Relaxed structures: PbSn0.75Ti0.25O3/PbHfO3 on BaHf0.5Ti0.5O3(001)

Each layer is strained to the substrate's lattice, and an alloy is one ordered cell. In a superlattice, the layers' middles were held while the interfaces relaxed.

A superlattice of the two layers (Hf11O72Pb24Sn10Ti3), relaxed in r2SCAN:
120
Lattice="5.778 0 0 0 5.778 0 0.1092 0.0005 48.6166" pbc="T T T"
Sn 2.877 2.862 0.04
Hf 5.77 5.748 0.056
O 4.43 4.218 0.248
O 4.202 1.344 0.313
O 0.337 0.095 2.092
Pb 5.779 2.71 2.06
O 2.528 2.974 2.08
Pb 2.908 5.64 2.081
O 4.129 1.254 3.882
O 4.506 4.162 3.897
Hf 2.892 2.883 4.138
Hf 5.768 5.763 4.154
O 1.217 1.67 4.384
O 1.649 4.551 4.394
Pb 2.872 0.044 6.199
O 5.427 0.011 6.207
Pb 0.024 2.905 6.199
O 3.227 2.857 6.2
O 1.239 1.648 8.001
O 1.65 4.537 8.001
Hf 5.778 0 8.263
Hf 2.889 2.889 8.263
O 4.128 1.241 8.525
O 4.539 4.13 8.525
O 0.356 0.04 10.329
Pb 5.761 2.815 10.329
O 2.533 2.929 10.329
Pb 2.906 5.704 10.329
O 4.128 1.241 12.133
O 4.539 4.13 12.133
Hf 5.778 0 12.395
Hf 2.889 2.889 12.395
O 1.239 1.648 12.656
O 1.65 4.537 12.656
Pb 2.872 0.074 14.46
O 3.245 2.849 14.46
Pb 5.795 2.963 14.46
O 5.422 5.738 14.46
O 1.238 1.654 16.257
O 1.655 4.543 16.259
Hf 2.895 2.88 16.516
Hf 5.775 5.771 16.514
O 4.144 1.255 16.778
O 4.528 4.143 16.779
O 0.368 0.078 18.575
Pb 5.773 2.74 18.582
O 2.529 2.969 18.578
Pb 2.899 5.621 18.584
O 4.169 1.277 20.374
O 4.508 4.166 20.363
Hf 2.898 2.849 20.626
Hf 5.779 5.74 20.62
O 1.673 4.563 20.848
O 1.23 1.67 20.853
O 5.495 0.097 22.687
Pb 0.062 2.708 22.723
O 3.179 3.02 22.696
Pb 2.84 5.58 22.716
O 1.413 1.501 24.423
O 1.495 4.386 24.468
Sn 2.904 2.86 24.724
Sn 5.778 5.763 24.702
O 4.423 1.536 24.967
O 4.3 4.393 25.003
O 0.328 0.179 26.714
Pb 5.746 2.717 26.725
O 2.625 3.005 26.77
Pb 2.934 5.509 26.77
O 4.35 1.548 28.488
O 4.278 4.382 28.473
Ti 2.942 2.799 28.713
Sn 5.795 5.752 28.703
O 1.488 1.535 28.926
O 1.507 4.367 28.931
O 3.201 2.99 30.628
Pb 2.87 5.581 30.617
O 5.452 0.111 30.688
Pb 0.166 2.78 30.66
O 1.484 1.448 32.355
O 1.483 4.329 32.355
Sn 5.82 0 32.682
Sn 2.931 2.889 32.682
O 4.379 1.449 33.009
O 4.378 4.33 33.009
O 0.431 0 34.677
Pb 3.001 0 34.725
O 2.641 2.889 34.739
Pb 5.707 2.889 34.716
O 4.36 1.474 36.405
O 4.36 4.305 36.405
Sn 5.837 0 36.666
Ti 2.948 2.889 36.666
O 1.536 1.473 36.926
O 1.535 4.305 36.926
Pb 2.894 0 38.607
Pb 0.189 2.889 38.615
O 3.255 2.889 38.592
O 5.465 0 38.654
O 1.543 1.437 40.313
O 1.496 4.316 40.36
Sn 5.85 0.006 40.645
Sn 2.974 2.878 40.636
O 4.497 1.547 40.93
O 4.361 4.4 40.948
O 0.415 0.169 42.644
Pb 5.754 2.765 42.661
O 2.716 3.013 42.698
Pb 3.01 5.527 42.721
O 4.428 1.575 44.433
O 4.368 4.404 44.429
Ti 2.963 2.792 44.632
Sn 5.877 5.764 44.631
O 1.556 1.56 44.833
O 1.619 4.401 44.845
Pb 2.969 5.492 46.549
O 5.631 0.178 46.62
Pb 0.131 2.719 46.609
O 3.249 3.013 46.577
O 1.706 4.491 48.428
O 1.359 1.654 48.458
